Relaxed point defects in Cu4LiBeMg9Al5Te20 (P1)

Each is one defect in a periodic cell, named by the atoms that it adds and removes. Nearby atoms may have rearranged, and its site needn't be the most stable one. Unless it was free, the lattice is the bulk crystal's, which may come from another functional.

Al in place of one Te atom (Al11Be2Cu8Li2Mg18Te39, charge +5), relaxed in r2SCAN+rVV10:
80
Lattice="-0.0036 0.0023 -12.2906 -13.9016 0.0103 -0.0028 -0.0103 13.9193 -0.0039" pbc="T T T"
Mg -9.641 1.476 -12.263
Mg -4.218 12.554 -12.272
Li -8.597 11.099 -12.235
Cu -13.836 13.885 -12.167
Cu -11.153 5.66 -12.12
Cu -2.901 8.162 -12.14
Cu -5.37 3.184 -11.982
Al -1.794 6.239 -11.017
Te -5.098 7.452 -10.931
Te -9.044 6.46 -10.775
Te -6.459 11.946 -10.79
Te -1.915 13.037 -10.783
Te -11.891 0.807 -10.745
Te -7.384 2.16 -10.667
Te -13.279 4.861 -10.692
Te -3.106 3.798 -10.619
Te -10.615 10.267 -10.592
Te -0.879 8.853 -10.527
Mg -12.158 7.53 -10.367
Al -5.391 4.965 -10.07
Mg -5.657 9.752 -9.324
Al -6.914 0.01 -9.152
Mg -2.693 1.162 -9.085
Mg -8.541 4.204 -9.125
Mg -11.211 12.578 -9.07
Al -12.596 2.637 -9.047
Al -9.598 8.413 -8.974
Al -1.428 11.162 -9.024
Te -6.289 4.993 -7.654
Te -3.539 10.495 -7.69
Te -4.909 0.535 -7.578
Te -10.607 3.367 -7.568
Te -11.751 7.777 -7.631
Te -8.975 13.405 -7.628
Te -7.587 9.037 -7.515
Te -0.626 1.925 -7.445
Te -13.37 11.861 -7.442
Cu -12.408 9.834 -6.205
Cu -9.817 1.38 -6.105
Mg -5.733 2.725 -6.105
Li -1.435 4.105 -6.088
Mg -11.135 5.607 -6.052
Cu -6.972 6.995 -6.127
Cu -4.142 12.454 -6.11
Be -0.062 13.846 -6.052
Mg -8.223 11.294 -5.997
Mg -2.86 8.75 -5.738
Te -11.883 0.522 -4.827
Te -2.123 13.283 -4.747
Te -3.521 3.43 -4.558
Te -8.874 6.201 -4.584
Te -5.025 7.645 -4.553
Te -0.422 9.03 -4.606
Te -10.486 10.483 -4.624
Te -7.917 2.144 -4.505
Te -13.347 4.967 -4.523
Te -5.996 11.808 -4.404
Mg -12.424 2.686 -3.175
Al -11.147 12.548 -3.159
Al -2.826 1.347 -3.114
Mg -1.404 11.175 -3.054
Al -8.435 4.196 -2.955
Mg -4.387 5.485 -2.961
Al -13.803 7.031 -3.037
Mg -9.674 8.364 -3.046
Mg -6.907 0.088 -2.896
Al -5.573 9.665 -2.927
Te -0.652 1.668 -1.674
Te -2.03 6.336 -1.529
Te -13.169 12.043 -1.548
Te -9.19 13.172 -1.542
Te -10.491 3.689 -1.395
Te -11.867 7.598 -1.379
Te -7.587 9.019 -1.367
Te -3.487 10.2 -1.378
Te -4.755 1.056 -1.309
Te -6.487 4.956 -1.253
Mg -1.052 3.949 -0.489
Be -7.097 7.04 -0.084
Mg -12.761 9.868 -0.086

Al in place of one Te atom (Al11Be2Cu8Li2Mg18Te39, charge -1), loosely relaxed in r2SCAN+rVV10:
80
Lattice="-0.0036 0.0023 -12.2906 -13.9016 0.0103 -0.0028 -0.0103 13.9193 -0.0039" pbc="T T T"
Cu -5.576 2.862 -12.262
Cu -11.093 5.561 -12.286
Mg -12.629 9.776 -12.256
Cu -13.85 0.02 -12.207
Mg -9.89 1.276 -12.136
Te -8.979 6.35 -10.985
Te -4.939 7.522 -10.996
Te -7.54 1.995 -10.8
Te -3.553 3.528 -10.798
Te -0.952 9.104 -10.771
Te -6.402 11.914 -10.764
Te -1.999 13.148 -10.82
Te -13.017 4.708 -10.732
Te -10.371 10.36 -10.75
Te -11.962 0.409 -10.477
Mg -8.343 4.189 -9.308
Al -4.238 5.587 -9.329
Mg -13.887 6.968 -9.305
Al -9.683 8.289 -9.333
Mg -5.625 9.675 -9.316
Al -6.952 0.007 -9.178
Mg -2.722 1.341 -9.196
Al -12.53 2.6 -9.156
Al -1.357 11.188 -9.097
Mg -11.176 11.895 -8.567
Te -2.213 6.213 -7.794
Te -10.462 3.347 -7.697
Te -6.222 5.008 -7.699
Te -11.712 7.811 -7.745
Te -7.723 8.887 -7.676
Te -3.579 10.582 -7.718
Te -4.921 0.594 -7.624
Te -8.961 13.363 -7.581
Te -0.594 2.006 -7.507
Al -13.663 11.973 -7.256
Cu -12.161 10.188 -6.627
Li -1.449 4.187 -6.176
Mg -11.072 5.594 -6.2
Mg -2.737 8.448 -6.228
Be -0.065 0.026 -6.059
Cu -9.847 1.396 -6.11
Mg -5.607 2.809 -6.119
Cu -6.936 6.947 -6.144
Mg -8.231 11.145 -6.121
Cu -4.121 12.546 -6.124
Te -0.36 9.196 -4.923
Te -11.92 0.652 -4.756
Te -4.94 7.712 -4.682
Te -2.109 13.435 -4.738
Te -7.856 2.187 -4.615
Te -13.283 5.035 -4.643
Te -8.886 6.207 -4.605
Te -10.463 10.493 -4.615
Te -6.056 11.781 -4.555
Te -3.448 3.456 -4.515
Al -13.818 7.148 -3.202
Mg -1.36 11.217 -3.229
Al -11.215 12.577 -3.18
Mg -6.976 0.044 -3.079
Mg -12.536 2.814 -3.1
Al -5.513 9.685 -3.057
Al -2.79 1.398 -3.026
Al -8.365 4.191 -2.985
Mg -4.214 5.633 -2.99
Mg -9.672 8.353 -3.009
Te -1.952 6.498 -1.611
Te -3.463 10.342 -1.579
Te -9.202 13.171 -1.618
Te -4.853 0.878 -1.487
Te -0.73 1.958 -1.463
Te -10.407 3.543 -1.451
Te -11.87 7.564 -1.485
Te -13.188 11.995 -1.542
Te -6.379 4.892 -1.364
Te -7.448 8.917 -1.421
Li -8.379 11.102 -0.097
Mg -1.334 4.256 -0.05
Be -6.943 6.912 -0.043
Cu -2.865 8.349 -0.042
Mg -4.196 12.539 -0.023

Al in place of one Te atom (Al11Be2Cu8Li2Mg18Te39, charge -3), loosely relaxed in r2SCAN+rVV10:
80
Lattice="-0.0036 0.0023 -12.2906 -13.9016 0.0103 -0.0028 -0.0103 13.9193 -0.0039" pbc="T T T"
Cu -5.582 2.877 -12.254
Cu -11.055 5.57 -12.264
Mg -12.591 9.76 -12.264
Cu -13.884 13.92 -12.267
Mg -9.821 1.319 -12.22
Mg -1.369 4.127 -12.241
Te -8.968 6.401 -10.958
Te -4.949 7.55 -10.973
Te -7.538 2.025 -10.784
Te -0.933 9.152 -10.781
Te -6.398 11.949 -10.803
Te -1.978 13.137 -10.82
Te -3.599 3.487 -10.708
Te -13.015 4.756 -10.745
Te -10.435 10.449 -10.665
Te -11.933 0.546 -10.643
Mg -8.346 4.227 -9.302
Al -4.228 5.615 -9.308
Mg -13.901 7.022 -9.321
Al -9.723 8.352 -9.315
Mg -5.652 9.722 -9.306
Al -6.975 0.011 -9.167
Mg -2.702 1.282 -9.167
Al -12.496 2.651 -9.217
Al -1.146 11.245 -9.009
Mg -11.654 12.132 -8.581
Te -2.206 6.247 -7.779
Te -3.563 10.593 -7.795
Te -10.447 3.356 -7.699
Te -6.223 5.038 -7.687
Te -11.718 7.76 -7.736
Te -7.737 8.91 -7.673
Te -9.051 13.342 -7.683
Te -4.929 0.575 -7.61
Te -0.545 2.041 -7.561
Al -13.725 11.767 -6.954
Cu -12.179 10.059 -6.569
Be -13.809 0.035 -6.246
Cu -9.792 1.371 -6.153
Li -1.411 4.195 -6.176
Mg -11.113 5.568 -6.157
Mg -2.665 8.544 -6.229
Mg -8.286 11.187 -6.158
Mg -5.587 2.82 -6.142
Cu -6.92 6.992 -6.131
Cu -4.054 12.512 -6.134
Te -11.858 0.633 -4.777
Te -0.316 9.01 -4.815
Te -2.022 13.463 -4.821
Te -4.901 7.732 -4.687
Te -7.83 2.195 -4.63
Te -13.274 4.937 -4.568
Te -8.884 6.227 -4.615
Te -10.441 10.437 -4.605
Te -6.055 11.78 -4.601
Te -3.451 3.49 -4.533
Mg -1.281 11.191 -3.398
Al -11.214 12.529 -3.217
Mg -6.966 0.028 -3.1
Al -2.83 1.365 -3.086
Mg -12.521 2.73 -3.085
Al -0.078 7.009 -3.066
Al -5.503 9.704 -3.068
Al -8.353 4.209 -3.009
Mg -4.212 5.643 -2.978
Mg -9.704 8.333 -2.963
Te -9.192 13.149 -1.65
Te -3.415 10.358 -1.638
Te -13.191 11.967 -1.583
Te -4.881 0.891 -1.482
Te -0.769 1.935 -1.501
Te -10.384 3.573 -1.476
Te -11.895 7.517 -1.459
Te -6.385 4.91 -1.362
Te -2.057 6.352 -1.404
Te -7.442 8.936 -1.416
Be -6.939 6.937 -0.031
Cu -2.87 8.393 -0.027
Li -8.441 11.091 -0.049
Mg -4.157 12.541 -0.046

Al in place of one Te atom (Al11Be2Cu8Li2Mg18Te39, charge +2, atomic moments summing to 0.4 μB), relaxed in r2SCAN+rVV10:
80
Lattice="-0.0036 0.0023 -12.2906 -13.9016 0.0103 -0.0028 -0.0103 13.9193 -0.0039" pbc="T T T"
Cu -11.088 5.532 -12.257
Cu -2.892 8.386 -12.266
Mg -1.36 4.138 -12.229
Te -9.011 6.375 -10.951
Te -12.055 0.546 -10.897
Te -4.96 7.537 -10.947
Te -0.921 9.123 -10.752
Te -6.436 12.003 -10.767
Te -2.008 13.143 -10.764
Te -12.99 4.693 -10.707
Te -10.414 10.343 -10.737
Te -3.635 3.526 -10.636
Mg -6.85 4.609 -10.492
Te -8.076 2.102 -10.264
Mg -13.867 6.948 -9.329
Al -9.648 8.328 -9.271
Mg -5.592 9.766 -9.317
Al -12.397 2.558 -9.242
Al -4.158 5.7 -9.177
Mg -11.283 12.437 -9.167
Mg -2.751 1.294 -9.099
Al -1.432 11.148 -9.148
Al -6.984 13.903 -9.091
Al -9.967 2.409 -8.171
Te -6.266 5.073 -7.768
Te -11.738 7.801 -7.756
Te -2.102 6.201 -7.729
Te -7.681 8.963 -7.674
Te -3.5 10.549 -7.665
Te -4.958 0.563 -7.553
Te -0.486 1.93 -7.584
Te -9.08 13.282 -7.599
Te -13.392 11.813 -7.464
Mg -5.616 2.883 -6.208
Li -1.439 4.063 -6.223
Cu -6.917 7.016 -6.199
Cu -12.509 9.734 -6.184
Be -0.034 13.876 -6.184
Mg -2.781 8.358 -6.14
Cu -4.099 12.508 -6.109
Cu -9.729 1.322 -6.044
Mg -8.318 11.083 -6.022
Mg -11.224 5.965 -5.831
Te -11.896 0.585 -4.84
Te -2.062 13.371 -4.787
Te -7.801 2.221 -4.625
Te -3.477 3.473 -4.564
Te -13.371 4.912 -4.578
Te -8.827 6.246 -4.613
Te -4.986 7.661 -4.619
Te -0.543 8.935 -4.639
Te -10.573 10.417 -4.609
Te -6.06 11.753 -4.584
Mg -1.417 11.153 -3.197
Al -11.219 12.531 -3.197
Mg -6.937 0.032 -3.127
Al -2.789 1.404 -3.131
Mg -12.555 2.696 -3.115
Al -8.447 4.191 -3.022
Al -0.035 6.943 -3.006
Al -5.533 9.683 -3.04
Mg -4.187 5.599 -2.939
Mg -9.708 8.34 -2.946
Te -9.162 13.143 -1.693
Te -13.2 11.93 -1.596
Te -4.84 0.911 -1.505
Te -0.8 1.932 -1.512
Te -10.452 3.563 -1.503
Te -11.895 7.48 -1.454
Te -3.51 10.344 -1.527
Te -2.035 6.393 -1.393
Te -7.486 9 -1.4
Te -6.485 4.966 -1.345
Cu -5.296 3.075 -0.182
Li -8.435 11.145 -0.055
Cu -0.148 13.816 -0.106
Mg -9.828 1.305 -0.037
Be -7.045 7.051 -0.017
Mg -12.607 9.735 -0.014
Mg -4.206 12.564 -0.01

Al in place of one Te atom (Al11Be2Cu8Li2Mg18Te39, charge +4, atomic moments summing to 0.5 μB), relaxed in r2SCAN+rVV10:
80
Lattice="-0.0036 0.0023 -12.2906 -13.9016 0.0103 -0.0028 -0.0103 13.9193 -0.0039" pbc="T T T"
Mg -9.68 1.451 -12.276
Mg -4.215 12.571 -12.28
Cu -13.86 0.015 -12.186
Li -8.548 11.106 -12.249
Cu -11.164 5.64 -12.082
Cu -2.864 8.245 -12.149
Cu -5.425 3.116 -11.997
Te -5.064 7.434 -10.947
Te -9.032 6.435 -10.786
Te -6.433 11.925 -10.772
Te -1.934 13.087 -10.779
Te -11.905 0.783 -10.743
Te -7.439 2.101 -10.685
Te -3.196 3.537 -10.663
Al -1.953 6.336 -10.708
Te -0.819 9.04 -10.659
Te -13.251 4.834 -10.637
Te -10.552 10.281 -10.598
Mg -12.271 7.524 -10.347
Al -5.294 4.938 -10.081
Mg -5.619 9.723 -9.314
Mg -2.74 1.162 -9.05
Al -12.575 2.669 -9.08
Mg -8.514 4.18 -9.147
Al -1.37 11.18 -9.082
Mg -11.204 12.568 -9.074
Al -6.94 13.91 -9.148
Al -9.588 8.389 -9.011
Te -6.261 4.979 -7.684
Te -3.483 10.493 -7.726
Te -10.582 3.366 -7.573
Te -11.737 7.798 -7.637
Te -8.986 13.389 -7.612
Te -4.942 0.502 -7.539
Te -0.61 1.936 -7.47
Te -7.579 9.007 -7.534
Te -13.357 11.875 -7.436
Cu -12.424 9.838 -6.191
Cu -9.819 1.384 -6.105
Mg -5.723 2.729 -6.105
Li -1.425 4.102 -6.096
Mg -11.131 5.61 -6.07
Cu -6.959 6.972 -6.137
Cu -4.12 12.413 -6.106
Be -0.052 13.872 -6.071
Mg -8.249 11.251 -6.019
Mg -2.864 8.786 -5.729
Te -11.888 0.556 -4.819
Te -2.112 13.308 -4.757
Te -3.519 3.445 -4.561
Te -8.868 6.196 -4.59
Te -5.014 7.633 -4.56
Te -0.43 9.025 -4.582
Te -10.5 10.476 -4.605
Te -7.911 2.146 -4.517
Te -13.344 4.993 -4.533
Te -6.016 11.77 -4.447
Mg -12.448 2.722 -3.162
Al -11.158 12.568 -3.171
Al -2.825 1.362 -3.114
Mg -1.403 11.195 -3.064
Mg -6.916 0.057 -2.951
Al -8.425 4.19 -2.954
Al -13.851 7.015 -2.996
Mg -9.685 8.342 -3.029
Mg -4.316 5.51 -2.925
Al -5.58 9.656 -2.941
Te -0.681 1.761 -1.65
Te -13.176 12.09 -1.562
Te -9.185 13.163 -1.566
Te -4.794 1.023 -1.366
Te -10.485 3.69 -1.4
Te -2.033 6.355 -1.446
Te -11.873 7.574 -1.367
Te -7.576 8.991 -1.362
Te -3.501 10.244 -1.416
Te -6.466 4.934 -1.265
Mg -1.14 3.99 -0.325
Be -7.088 7.005 -0.077
Mg -12.651 9.921 -0.127

Al in place of one Te atom (Al11Be2Cu8Li2Mg18Te39, charge -2, atomic moments summing to 0.3 μB), loosely relaxed in r2SCAN+rVV10:
80
Lattice="-0.0036 0.0023 -12.2906 -13.9016 0.0103 -0.0028 -0.0103 13.9193 -0.0039" pbc="T T T"
Cu -5.578 2.86 -12.262
Mg -1.356 4.193 -12.285
Cu -11.088 5.571 -12.274
Mg -12.609 9.768 -12.258
Cu -13.862 0.012 -12.233
Mg -9.855 1.314 -12.187
Te -8.978 6.365 -10.971
Te -4.948 7.531 -10.981
Te -7.537 2.007 -10.793
Te -3.58 3.501 -10.753
Te -0.94 9.126 -10.775
Te -6.393 11.927 -10.783
Te -1.989 13.143 -10.82
Te -13.019 4.73 -10.728
Te -10.381 10.392 -10.726
Te -11.936 0.494 -10.572
Mg -8.346 4.2 -9.3
Al -4.236 5.595 -9.317
Mg -13.891 6.996 -9.308
Al -9.695 8.312 -9.324
Mg -5.628 9.696 -9.306
Al -6.961 0.006 -9.176
Mg -2.709 1.31 -9.177
Al -12.518 2.621 -9.176
Al -1.253 11.216 -9.056
Mg -11.367 12.012 -8.62
Te -2.212 6.233 -7.789
Te -3.561 10.586 -7.751
Te -10.459 3.352 -7.69
Te -6.222 5.016 -7.689
Te -11.709 7.795 -7.74
Te -7.723 8.894 -7.675
Te -4.924 0.576 -7.617
Te -9 13.355 -7.63
Te -0.577 2.022 -7.521
Al -13.642 11.901 -7.153
Cu -12.136 10.148 -6.62
Li -1.432 4.198 -6.179
Mg -11.1 5.589 -6.178
Mg -2.695 8.494 -6.219
Be -0.028 0.026 -6.11
Cu -9.829 1.381 -6.125
Mg -5.603 2.803 -6.129
Cu -6.927 6.964 -6.136
Mg -8.26 11.161 -6.143
Cu -4.097 12.521 -6.127
Te -0.32 9.137 -4.895
Te -11.902 0.648 -4.761
Te -2.084 13.446 -4.761
Te -4.916 7.714 -4.684
Te -7.85 2.187 -4.618
Te -13.293 5.008 -4.607
Te -8.888 6.217 -4.61
Te -10.449 10.477 -4.604
Te -6.06 11.77 -4.576
Te -3.451 3.464 -4.529
Mg -1.33 11.195 -3.292
Al -11.217 12.561 -3.194
Mg -6.974 0.03 -3.092
Mg -12.538 2.79 -3.1
Al -0.014 7.105 -3.142
Al -5.511 9.684 -3.061
Al -2.806 1.387 -3.049
Al -8.364 4.201 -2.996
Mg -4.215 5.628 -2.981
Mg -9.698 8.344 -2.986
Te -3.445 10.338 -1.601
Te -13.19 11.983 -1.556
Te -9.197 13.165 -1.63
Te -4.865 0.877 -1.49
Te -0.748 1.946 -1.481
Te -10.404 3.568 -1.467
Te -2.008 6.419 -1.507
Te -11.894 7.544 -1.475
Te -6.384 4.893 -1.362
Te -7.448 8.914 -1.421
Li -8.391 11.098 -0.088
Be -6.944 6.915 -0.034
Cu -2.869 8.36 -0.025
Mg -4.172 12.536 -0.035

Al in place of one Cu atom (Al11Be2Cu7Li2Mg18Te40, charge +2), relaxed in r2SCAN+rVV10:
80
Lattice="-0.0036 0.0023 -12.2906 -13.9016 0.0103 -0.0028 -0.0103 13.9193 -0.0039" pbc="T T T"
Cu -11.043 5.605 -12.257
Cu -2.896 8.341 -12.264
Mg -1.375 4.252 -12.205
Mg -12.553 9.702 -12.201
Te -4.964 7.533 -10.959
Te -8.988 6.412 -10.934
Te -11.879 0.726 -10.766
Te -7.493 2.026 -10.79
Te -3.609 3.513 -10.787
Te -0.923 9.13 -10.759
Te -2 13.181 -10.762
Te -13.005 4.804 -10.748
Te -10.37 10.407 -10.707
Te -6.355 11.928 -10.738
Mg -8.329 4.236 -9.311
Al -4.267 5.594 -9.312
Al -9.686 8.339 -9.251
Mg -5.581 9.69 -9.285
Al -6.93 0.027 -9.184
Mg -13.9 6.987 -9.237
Mg -2.799 1.465 -9.114
Al -12.536 2.793 -9.143
Al -1.364 11.112 -9.116
Mg -11.13 12.466 -9.054
Te -2.215 6.168 -7.794
Te -10.455 3.368 -7.695
Te -6.225 5.012 -7.678
Te -11.745 7.819 -7.696
Te -7.693 8.922 -7.654
Te -3.46 10.575 -7.676
Te -4.919 0.562 -7.585
Te -0.549 1.949 -7.552
Te -8.971 13.406 -7.607
Te -13.342 11.867 -7.482
Li -1.433 4.14 -6.2
Mg -11.118 5.601 -6.156
Cu -6.938 6.965 -6.156
Mg -2.762 8.339 -6.175
Cu -12.482 9.791 -6.187
Be -0.018 13.888 -6.166
Cu -9.818 1.429 -6.117
Mg -5.619 2.813 -6.118
Mg -8.3 11.148 -6.136
Cu -4.117 12.512 -6.108
Te -11.902 0.591 -4.825
Te -2.044 13.349 -4.798
Te -4.967 7.675 -4.656
Te -0.52 8.976 -4.664
Te -7.857 2.195 -4.603
Te -13.325 4.972 -4.611
Te -8.894 6.23 -4.649
Te -10.544 10.471 -4.623
Te -6.07 11.732 -4.589
Te -3.423 3.445 -4.534
Al -2.822 1.338 -3.154
Mg -12.42 2.795 -3.192
Mg -1.484 11.126 -3.219
Al -11.136 12.583 -3.225
Mg -6.942 0.02 -3.143
Al -5.557 9.65 -3.052
Al -8.339 4.252 -3.027
Mg -4.229 5.603 -2.958
Al -13.887 6.989 -3.043
Mg -9.688 8.326 -3.017
Te -13.185 11.933 -1.565
Te -9.154 13.12 -1.642
Te -4.813 0.868 -1.535
Te -0.736 1.996 -1.541
Te -10.4 3.64 -1.512
Te -2.014 6.419 -1.473
Te -11.872 7.544 -1.468
Te -3.509 10.299 -1.534
Te -7.488 8.916 -1.415
Te -6.397 4.906 -1.349
Mg -9.64 1.417 -0.099
Li -8.346 11.081 -0.051
Mg -4.243 12.521 -0.089
Al -13.891 0.009 -0.008
Cu -5.573 2.851 -0.033
Be -6.963 6.934 -0.024

Al in place of one Be atom (Al11BeCu8Li2Mg18Te40, charge +1), relaxed in r2SCAN+rVV10:
80
Lattice="-0.0036 0.0023 -12.2906 -13.9016 0.0103 -0.0028 -0.0103 13.9193 -0.0039" pbc="T T T"
Mg -1.346 4.17 -12.291
Cu -11.137 5.538 -12.287
Mg -12.587 9.782 -12.279
Mg -4.161 12.56 -12.292
Te -9.116 6.358 -10.858
Te -4.841 7.576 -10.884
Te -11.919 0.723 -10.789
Te -7.481 2.014 -10.809
Te -3.57 3.494 -10.776
Te -6.362 11.932 -10.755
Te -1.941 13.183 -10.783
Te -13.046 4.775 -10.724
Te -0.894 9.15 -10.736
Te -10.41 10.418 -10.697
Mg -8.329 4.149 -9.264
Al -4.217 5.529 -9.276
Mg -13.9 6.986 -9.261
Al -6.932 0.023 -9.181
Mg -2.743 1.358 -9.152
Al -12.498 2.703 -9.182
Al -9.741 8.395 -9.213
Mg -5.58 9.769 -9.235
Al -1.402 11.199 -9.158
Mg -11.179 12.568 -9.101
Te -2.193 6.16 -7.769
Te -10.465 3.372 -7.671
Te -6.224 5.018 -7.683
Te -11.771 7.821 -7.67
Te -7.698 8.911 -7.663
Te -4.918 0.574 -7.604
Te -0.535 1.949 -7.552
Te -3.449 10.568 -7.649
Te -8.972 13.39 -7.617
Te -13.352 11.867 -7.494
Li -1.404 4.116 -6.187
Cu -6.938 6.965 -6.156
Mg -2.753 8.342 -6.167
Cu -12.507 9.813 -6.177
Be -0.016 13.885 -6.166
Cu -9.838 1.403 -6.126
Mg -5.62 2.801 -6.128
Mg -11.121 5.594 -6.15
Mg -8.304 11.151 -6.143
Cu -4.096 12.54 -6.12
Te -11.902 0.575 -4.815
Te -2.041 13.358 -4.792
Te -10.536 10.479 -4.65
Te -7.858 2.168 -4.627
Te -3.435 3.435 -4.566
Te -13.307 4.971 -4.596
Te -8.886 6.227 -4.638
Te -4.975 7.68 -4.648
Te -0.533 8.981 -4.649
Te -6.065 11.757 -4.619
Mg -1.378 11.179 -3.168
Al -11.211 12.545 -3.182
Mg -6.942 0.018 -3.117
Al -2.733 1.377 -3.118
Mg -12.526 2.74 -3.146
Al -8.399 4.197 -3.063
Mg -9.775 8.327 -3.065
Al -5.493 9.708 -3.09
Mg -4.149 5.6 -3.007
Al -13.886 6.99 -3.049
Te -9.166 13.136 -1.661
Te -4.785 0.835 -1.559
Te -0.736 1.944 -1.517
Te -10.413 3.596 -1.52
Te -2.005 6.423 -1.46
Te -7.53 9.028 -1.491
Te -3.496 10.338 -1.537
Te -13.175 11.98 -1.543
Te -6.352 4.785 -1.424
Te -11.882 7.537 -1.449
Mg -9.711 1.371 -0.025
Cu -5.508 2.769 -0.007
Al -6.97 6.927 -0.011
Cu -2.816 8.391 -0.002
Li -8.402 11.154 -0.012
Cu -13.888 13.927 -0.012

Al in place of one Mg atom (Al21Be4Cu16Li4Mg35Te80, charge +1), relaxed in r2SCAN+rVV10:
160
Lattice="-13.8979 0.008 12.2878 -13.9052 0.0125 -12.2933 0.0066 -13.917 -12.2866" pbc="T T T"
Te -14.433 -11.941 -19.846
Li -15.315 -9.765 -18.481
Cu -9.817 -12.494 -18.408
Te -11.892 -13.328 -17.101
Te -7.853 -11.73 -16.882
Te -13.293 -8.935 -16.897
Te -17.339 -10.447 -16.844
Mg -20.843 -13.862 -15.382
Mg -6.94 -13.904 -15.397
Al -16.647 -12.501 -15.396
Mg -12.508 -11.155 -15.426
Al -8.345 -9.683 -15.3
Al -13.879 -6.922 -15.335
Mg -18.114 -8.306 -15.247
Te -4.788 -13.069 -13.832
Te -18.686 -13.035 -13.818
Te -14.631 -11.948 -13.807
Te -10.401 -10.301 -13.798
Te -15.91 -7.475 -13.756
Te -11.866 -6.386 -13.739
Te -20.288 -9.002 -13.628
Mg -23.608 -12.521 -12.313
Mg -9.703 -12.534 -12.315
Cu -5.524 -11.077 -12.33
Cu -19.413 -11.047 -12.296
Mg -15.237 -9.716 -12.285
Be -6.942 -6.985 -12.31
Cu -16.772 -5.532 -12.275
Mg -12.564 -4.144 -12.28
Cu -13.901 -0.001 -12.281
Cu -11.055 -8.345 -12.239
Te -18.853 -6.359 -10.969
Te -22.903 -7.495 -10.947
Te -8.977 -7.507 -10.937
Te -25.819 -13.181 -10.782
Te -11.917 -13.192 -10.791
Te -21.37 -11.883 -10.804
Te -7.464 -11.9 -10.81
Te -3.571 -10.421 -10.77
Te -17.449 -10.366 -10.73
Te -13.028 -9.121 -10.71
Te -14.802 -4.776 -10.749
Te -10.386 -3.502 -10.703
Te -15.857 -0.752 -10.748
Mg -22.256 -9.695 -9.33
Mg -8.321 -9.705 -9.319
Al -18.197 -8.296 -9.312
Al -4.242 -8.344 -9.315
Al -9.677 -5.561 -9.264
Mg -19.497 -4.227 -9.275
Al -20.831 -13.887 -9.186
Al -6.924 -13.893 -9.18
Al -26.385 -11.182 -9.184
Al -12.482 -11.205 -9.179
Mg -13.861 -6.909 -9.245
Al -15.256 -2.742 -9.153
Mg -16.648 -12.544 -9.146
Mg -2.743 -12.545 -9.145
Mg -11.146 -1.353 -9.112
Te -2.207 -7.749 -7.786
Te -24.344 -10.522 -7.678
Te -10.433 -10.54 -7.687
Te -20.141 -8.905 -7.682
Te -6.216 -8.916 -7.685
Te -16.146 -7.616 -7.72
Te -11.724 -6.104 -7.683
Te -21.607 -4.986 -7.658
Te -7.677 -5.001 -7.662
Te -4.9 -13.381 -7.588
Te -18.816 -13.349 -7.597
Te -14.433 -11.938 -7.552
Te -17.336 -3.418 -7.596
Te -8.964 -0.527 -7.601
Te -13.333 -2.041 -7.485
Li -15.325 -9.762 -6.193
Mg -11.085 -8.328 -6.15
Cu -6.925 -6.958 -6.155
Cu -20.805 -6.933 -6.171
Mg -2.758 -5.58 -6.167
Al -16.679 -5.547 -6.163
Cu -12.519 -4.124 -6.199
Be -13.907 -0.001 -6.165
Cu -9.813 -12.496 -6.115
Mg -19.527 -11.124 -6.124
Mg -5.607 -11.125 -6.124
Mg -24.989 -8.297 -6.148
Mg -22.218 -2.752 -6.138
Mg -8.316 -2.784 -6.13
Cu -17.997 -1.406 -6.088
Te -11.888 -13.339 -4.813
Te -15.938 -0.526 -4.794
Te -18.791 -6.199 -4.702
Te -14.523 -4.955 -4.734
Te -0.525 -4.941 -4.661
Te -7.841 -11.729 -4.601
Te -17.337 -10.474 -4.564
Te -13.302 -8.961 -4.621
Te -22.747 -7.665 -4.633
Te -8.876 -7.69 -4.628
Te -4.966 -6.24 -4.638
Te -10.571 -3.468 -4.631
Te -24.434 -3.443 -4.63
Te -19.979 -2.151 -4.593
Te -6.081 -2.185 -4.592
Mg -1.381 -2.754 -3.169
Mg -15.305 -2.705 -3.18
Al -25.105 -1.364 -3.177
Al -11.204 -1.372 -3.182
Al -16.636 -12.538 -3.109
Mg -12.508 -11.184 -3.129
Al -13.913 -6.977 -3.054
Al -8.338 -9.687 -3.009
Mg -18.088 -8.349 -2.968
Mg -23.604 -5.571 -3.018
Mg -9.703 -5.587 -3.017
Al -19.411 -4.188 -3.042
Al -5.541 -4.248 -3.04
Te -13.186 -1.951 -1.561
Te -23.064 -0.775 -1.647
Te -9.166 -0.792 -1.647
Te -14.633 -11.967 -1.507
Te -10.402 -10.309 -1.518
Te -15.924 -7.483 -1.459
Te -11.904 -6.372 -1.488
Te -21.348 -5.006 -1.453
Te -17.378 -3.567 -1.532
Te -3.494 -3.584 -1.539
Te -27.081 -1.932 -1.543
Te -20.274 -9.002 -1.358
Te -7.491 -4.991 -1.414
Li -22.261 -2.828 -0.073
Mg -15.238 -9.739 0.019
Cu -11.063 -8.336 0.015
Be -6.969 -6.98 -0.027
Cu -16.766 -5.532 0.036
Mg -12.579 -4.144 0.021
Li -8.361 -2.819 -0.039
Mg -4.161 -1.372 -0.01
Mg -18.063 -1.34 0.003
Cu -13.888 0.007 -0.018
Te -18.84 -6.375 1.334
Te -14.797 -4.766 1.549
Te -20.263 -1.984 1.533
Te -15.837 -0.723 1.512
Te -13.011 -9.128 1.553
Te -10.393 -3.503 1.589
Te -6.336 -2.006 1.567
Mg -13.892 -6.937 3.038
Al -9.711 -5.573 3.026
Mg -19.456 -4.199 3.004
Al -15.301 -2.719 3.135
Mg -11.168 -1.359 3.184
Te -11.744 -6.101 4.605
Te -17.355 -3.348 4.631
Te -8.965 -0.521 4.677
Te -13.344 -2.046 4.799
Cu -12.486 -4.112 6.107
Be -13.911 -0.017 6.128
Cu -18.006 -1.393 6.185
Te -15.939 -0.555 7.5
